Relaxed crystal structures

Cs2CoSiO4 (Cmc21), relaxed in PBE:
{"group": "Cmc2_1", "cell": {"a": 5.851, "b": 12.864, "c": 8.217}, "sites": [["Cs", "4a", 0, 0.0773, 0], ["Cs", "4a", 0, 0.4048, 0.8574], ["Co", "4a", 0, 0.2071, 0.5803], ["Si", "4a", 0, 0.301, 0.2947], ["O", "4a", 0, 0.1743, 0.3367], ["O", "4a", 0, 0.3528, 0.4807], ["O", "8b", 0.2293, 0.3389, 0.1935]]}

Cs2MgSiO4 (Cmc21), relaxed in PBE:
{"group": "Cmc2_1", "cell": {"a": 5.924, "b": 12.834, "c": 8.309}, "sites": [["Cs", "4a", 0, 0.0871, 0], ["Cs", "4a", 0, 0.4107, 0.8677], ["Mg", "4a", 0, 0.2096, 0.5809], ["Si", "4a", 0, 0.2962, 0.2965], ["O", "4a", 0, 0.1697, 0.3463], ["O", "4a", 0, 0.3527, 0.4778], ["O", "8b", 0.2274, 0.3287, 0.1941]]}

CsAlO2 (Cmce), relaxed in PBE:
{"group": "Cmce", "cell": {"a": 5.827, "b": 12.988, "c": 8.228}, "sites": [["Cs", "8f", 0, 0.1631, 0.066], ["Al", "8f", 0, 0.0397, 0.6411], ["O", "8e", 0.25, 0.4275, 0.25], ["O", "8f", 0, 0.0916, 0.4363]]}

RbAlO2 (Cmce), relaxed in PBE:
{"group": "Cmce", "cell": {"a": 5.745, "b": 12.232, "c": 7.947}, "sites": [["Rb", "8f", 0, 0.1677, 0.07], ["Al", "8f", 0, 0.0473, 0.6411], ["O", "8e", 0.25, 0.4101, 0.25], ["O", "8f", 0, 0.0948, 0.4248]]}

CsScO2 (Cmce), relaxed in PBE:
{"group": "Cmce", "cell": {"a": 6.429, "b": 13.66, "c": 8.41}, "sites": [["Cs", "8f", 0, 0.1705, 0.0772], ["Sc", "8f", 0, 0.0588, 0.6433], ["O", "8e", 0.25, 0.3884, 0.25], ["O", "8f", 0, 0.0852, 0.41]]}

Cs2YScO4 (Cmc21), relaxed in PBE:
{"group": "Cmc2_1", "cell": {"a": 6.639, "b": 14.323, "c": 8.318}, "sites": [["Cs", "4a", 0, 0.0799, 0.014], ["Cs", "4a", 0, 0.43, 0.8432], ["Y", "4a", 0, 0.1918, 0.5682], ["Sc", "4a", 0, 0.3209, 0.2777], ["O", "4a", 0, 0.1816, 0.3118], ["O", "4a", 0, 0.3408, 0.5152], ["O", "8b", 0.2418, 0.3738, 0.1715]]}

CsScO2 (P63mc), relaxed in PBE:
{"group": "P6_3mc", "cell": {"a": 6.367, "c": 10.989}, "sites": [["Cs", "2a", 0, 0, 0], ["Cs", "2b", "1/3", "2/3", 0.2312], ["Sc", "2b", "1/3", "2/3", 0.5492], ["Sc", "2b", "1/3", "2/3", 0.9098], ["O", "2b", "1/3", "2/3", 0.7293], ["O", "6c", 0.4998, 0.5002, 0.9802]]}

CsAlO2 (P63mc), relaxed in PBE:
{"group": "P6_3mc", "cell": {"a": 5.792, "c": 9.945}, "sites": [["Cs", "2a", 0, 0, 0.01], ["Cs", "2b", "1/3", "2/3", 0.1658], ["Al", "2b", "1/3", "2/3", 0.4779], ["Al", "2b", "1/3", "2/3", 0.841], ["O", "2b", "1/3", "2/3", 0.6592], ["O", "6c", 0.4995, 0.5005, 0.9113]]}

Cs2YScO4 (Cmc21), relaxed in PBE:
{"group": "Cmc2_1", "cell": {"a": 6.562, "b": 11.286, "c": 11.403}, "sites": [["Cs", "4a", 0, 0.0167, 0.01], ["Cs", "4a", 0, 0.3266, 0.7233], ["Sc", "4a", 0, 0.3512, 0.0385], ["Y", "4a", 0, 0.3162, 0.3977], ["O", "4a", 0, 0.3294, 0.2109], ["O", "4a", 0, 0.5213, -0.0053], ["O", "8b", 0.2427, 0.2786, 0.9621]]}
